Relaxed surfaces of TiMoFe4 (F-43m)

Miller indices refer to the conventional cell with roughly a = 6.8 Å. A slab's termination, or an adsorbate's site, needn't be the most stable one. Unless it was free, the lattice is the bulk crystal's, which may come from another functional.

A (111) slab (12 Fe, 3 Mo and 3 Ti atoms, net moment 30.9 μB), relaxed in r2SCAN with the first 6 atoms held:
18
Lattice="4.8093 0 0 -2.4046 4.1649 0 0 0 25.0065" pbc="T T F"
Fe 2.405 0.003 11.277
Fe 1.205 2.081 11.277
Fe 3.604 2.081 11.277
Mo 0 0 12.748
Fe 2.405 1.388 13.235
Ti 0 2.777 13.73
Fe 0 1.371 7.39
Fe -1.217 3.479 7.39
Fe 1.217 3.479 7.39
Mo 2.405 1.388 8.791
Fe 0 2.777 9.311
Ti 0 0 9.828
Fe 1.196 0.691 15.206
Fe 3.613 0.691 15.206
Fe 2.405 2.784 15.206
Mo 0 2.777 16.548
Fe 0 0 17.252
Ti 2.405 1.388 17.463

A (111) slab (12 Fe, 3 Mo and 3 Ti atoms, net moment 26.6 μB), relaxed in r2SCAN with the first 8 atoms held:
18
Lattice="4.8093 0 0 -2.4046 4.1649 0 0 0 25.9857" pbc="T T F"
Fe 2.405 1.388 10.782
Ti 0 2.777 11.277
Fe 1.199 0.692 12.75
Fe 3.61 0.692 12.75
Fe 2.405 2.78 12.75
Mo 0 2.777 14.222
Fe 0 0 14.709
Ti 2.405 1.388 15.203
Ti 0 0 7.645
Fe -1.19 2.089 8.809
Fe 1.19 2.089 8.809
Fe 0 4.151 8.809
Mo 0 0 10.326
Fe 0 1.382 16.698
Fe -1.208 3.474 16.698
Fe 1.208 3.474 16.698
Mo 2.405 1.388 17.811
Fe 0 2.777 18.61

A (110) slab (20 Fe, 5 Mo and 5 Ti atoms, net moment 46.5 μB), relaxed in r2SCAN with the first 12 atoms held:
30
Lattice="4.8093 0 0 0 6.8013 0 0 0 25.5238" pbc="T T F"
Fe 1.205 0.848 10.96
Fe 3.604 0.848 10.96
Ti 2.405 3.401 10.96
Mo 0 5.101 10.96
Fe 0 2.553 12.165
Fe 2.405 5.953 12.159
Ti 0 0 13.365
Mo 2.405 1.7 13.365
Fe 1.199 4.249 13.365
Fe 3.61 4.249 13.365
Fe 0 2.553 14.564
Fe 2.405 5.953 14.57
Fe 0 2.173 7.39
Fe 2.405 6.359 7.388
Fe 1.21 4.234 8.445
Fe 3.599 4.234 8.445
Mo 2.405 1.742 8.7
Ti 0 6.748 8.688
Fe 0 2.589 9.721
Fe 2.405 5.92 9.719
Fe 1.202 0.836 15.734
Fe 3.607 0.836 15.734
Ti 2.405 3.444 15.719
Mo 0 5.084 15.763
Fe 0 2.537 17.04
Fe 2.405 5.979 17.067
Mo 2.405 1.768 17.815
Ti 0 6.791 18.014
Fe 1.194 4.24 18.163
Fe 3.615 4.24 18.163

A (100) slab (12 Fe, 3 Mo and 3 Ti atoms, net moment 28 μB), relaxed in r2SCAN with the first 6 atoms held:
18
Lattice="4.8093 0 0 0 4.8093 0 0 0 24.0539" pbc="T T F"
Fe 2.405 1.205 10.751
Fe 2.405 3.604 10.751
Mo 0 2.405 11.603
Fe 1.199 0 12.455
Fe 3.61 0 12.455
Ti 2.405 2.405 13.303
Fe 0 1.152 7.381
Fe 0 3.657 7.381
Mo 2.405 0 8.362
Fe 1.206 2.405 9
Fe 3.603 2.405 9
Ti 0 0 9.998
Fe 0 1.211 14.13
Fe 0 3.598 14.13
Mo 2.405 0 14.907
Fe 1.231 2.405 15.861
Fe 3.578 2.405 15.861
Ti 0 0 16.421

A (311) slab (20 Fe, 5 Mo and 5 Ti atoms, net moment 45.3 μB), relaxed in r2SCAN with the first 11 atoms held:
30
Lattice="4.8093 0 0 -2.4046 7.9752 0 0 0 24.1837" pbc="T T F"
Fe 2.405 5.079 10.682
Ti 2.405 0.725 11.451
Fe 1.199 3.262 11.71
Fe 3.61 3.262 11.71
Fe 2.405 7.248 11.704
Mo 0 5.8 11.964
Fe 0 1.454 12.732
Ti 2.405 5.075 13.502
Fe 0 3.623 13.755
Fe -1.199 7.612 13.76
Fe 1.199 7.612 13.76
Ti 0 0.106 7.538
Fe 1.168 2.671 7.588
Fe 3.642 2.671 7.588
Fe 0 6.154 7.609
Mo 2.405 5.064 8.125
Fe 2.405 0.701 8.507
Ti 0 4.296 9.516
Fe 2.405 2.839 9.643
Fe -1.189 6.881 9.632
Fe 1.189 6.881 9.632
Mo 0 1.441 9.945
Mo 2.405 2.2 14.003
Fe 0 5.794 14.824
Ti 0 1.496 15.511
Mo 2.405 6.51 15.749
Fe 1.23 3.983 15.832
Fe 3.579 3.983 15.832
Fe 0 7.967 15.861
Fe 2.405 2.132 16.779

A (331) slab (28 Fe, 7 Mo and 7 Ti atoms, net moment 63.6 μB), relaxed in r2SCAN with the first 16 atoms held:
42
Lattice="4.8093 0 0 2.4046 10.4815 0 0 0 25.4297" pbc="T T F"
Fe 2.405 0.001 11.052
Fe 3.61 5.239 11.056
Fe 6.009 5.239 11.056
Mo 2.405 2.758 11.641
Fe 2.405 7.174 11.838
Ti 4.809 1.103 12.031
Fe 4.809 3.863 12.613
Fe 3.604 9.1 12.617
Fe 6.015 9.1 12.617
Mo 4.809 6.62 13.201
Fe 2.405 0.554 13.399
Ti 2.405 4.965 13.591
Fe 1.205 2.48 14.177
Fe 3.604 2.48 14.177
Fe 2.405 7.725 14.173
Mo 0 0 14.762
Ti 2.405 10.449 7.638
Fe 4.809 3.114 7.939
Fe 3.6 7.987 7.928
Fe 6.019 7.987 7.928
Fe 4.809 9.893 8.727
Mo 4.809 5.59 8.764
Ti 2.405 3.848 8.986
Fe 1.206 1.41 9.448
Fe 3.603 1.41 9.448
Fe 2.405 6.587 9.414
Mo 2.405 9.352 10.113
Fe 4.809 3.307 10.29
Ti 4.809 7.764 10.497
Fe 4.809 4.444 14.971
Ti 4.809 8.839 15.102
Fe 2.405 1.117 15.771
Fe 3.588 6.326 15.789
Fe 6.03 6.326 15.789
Mo 2.405 3.933 16.159
Fe 2.405 8.338 16.533
Ti 4.809 2.157 16.599
Fe 3.605 10.246 17.337
Fe 6.013 10.246 17.337
Fe 4.809 4.711 17.356
Mo 4.809 7.73 17.476
Fe 2.405 2.094 17.938

A (211) slab (32 Fe, 8 Mo and 8 Ti atoms, net moment 76.4 μB), relaxed in r2SCAN with the first 18 atoms held:
48
Lattice="4.8093 0 0 0 11.7802 0 0 0 25.1106" pbc="T T F"
Ti 0 0 10.819
Fe 0 4.421 10.819
Mo 0 8.835 10.819
Fe 2.405 10.306 10.816
Fe 1.205 2.453 11.515
Fe 3.604 2.453 11.515
Fe 2.405 0.495 12.207
Mo 2.405 4.908 12.207
Fe 0 6.38 12.204
Ti 2.405 7.853 12.207
Fe 1.199 10.306 12.903
Fe 3.61 10.306 12.903
Mo 0 0.982 13.596
Fe 2.405 2.453 13.592
Ti 0 3.927 13.596
Fe 0 8.348 13.596
Fe 1.205 6.38 14.292
Fe 3.604 6.38 14.292
Fe 1.23 2.737 7.458
Fe 3.58 2.737 7.458
Fe 0 0.548 7.942
Fe 2.405 6.125 7.929
Ti 0 7.872 8.176
Mo 0 4.919 8.306
Fe 1.17 10.359 8.725
Fe 3.639 10.359 8.725
Fe 2.405 8.339 9.338
Mo 2.405 0.96 9.379
Fe 0 2.415 9.426
Ti 2.405 3.89 9.56
Fe 1.213 6.387 10.118
Fe 3.596 6.387 10.118
Ti 2.405 11.756 14.922
Fe 2.405 4.418 14.971
Mo 2.405 8.85 14.991
Fe 0 10.301 15.006
Fe 1.184 2.441 15.651
Fe 3.626 2.441 15.651
Mo 0 4.826 16.251
Ti 0 7.842 16.342
Fe 0 0.476 16.429
Fe 2.405 6.349 16.416
Fe 1.232 10.291 17.092
Fe 3.577 10.291 17.092
Mo 2.405 1.092 17.421
Ti 2.405 3.951 17.55
Fe 2.405 8.275 17.704
Fe 0 2.488 17.83

A (210) slab (28 Fe, 7 Mo and 7 Ti atoms, net moment 66.1 μB), relaxed in r2SCAN with the first 16 atoms held:
42
Lattice="6.8013 0 0 -3.4007 7.6041 0 0 0 25.3495" pbc="T T F"
Ti 0 6.083 10.775
Fe 4.249 1.142 11.158
Fe 2.553 4.946 11.154
Mo -1.7 3.802 11.535
Fe 2.553 2.659 11.916
Fe -2.553 6.463 11.912
Ti 0 1.521 12.296
Fe 2.553 0.383 12.675
Fe 0.848 4.183 12.679
Mo 1.7 6.844 13.056
Fe 4.249 1.9 13.433
Fe -0.848 5.7 13.437
Ti 3.401 4.562 13.816
Fe -0.848 3.425 14.196
Fe -2.553 7.225 14.199
Mo 1.7 2.281 14.577
Fe 3.838 4.832 7.443
Fe -0.917 6.432 8.043
Ti 3.283 7.486 7.993
Fe 1.166 2.63 8.14
Mo 1.62 5.341 8.688
Fe 4.135 0.38 8.829
Fe -0.854 4.138 8.757
Ti 3.429 3.055 9.404
Fe -0.826 1.881 9.56
Fe -2.533 5.68 9.618
Mo 1.7 0.728 10.052
Fe 0.825 3.406 10.363
Fe 2.523 7.223 10.419
Fe 5.972 1.138 14.928
Fe 0.876 4.93 14.977
Ti 3.379 0.011 15.25
Fe 2.575 6.446 15.744
Fe 4.29 2.698 15.804
Mo -1.69 5.396 15.969
Fe 0.832 0.413 16.529
Fe 2.605 4.17 16.523
Ti 0.048 3.046 16.722
Mo 4.989 0.58 17.228
Fe 2.585 1.838 17.238
Fe 0.778 5.662 17.265
Fe -0.938 7.045 17.892
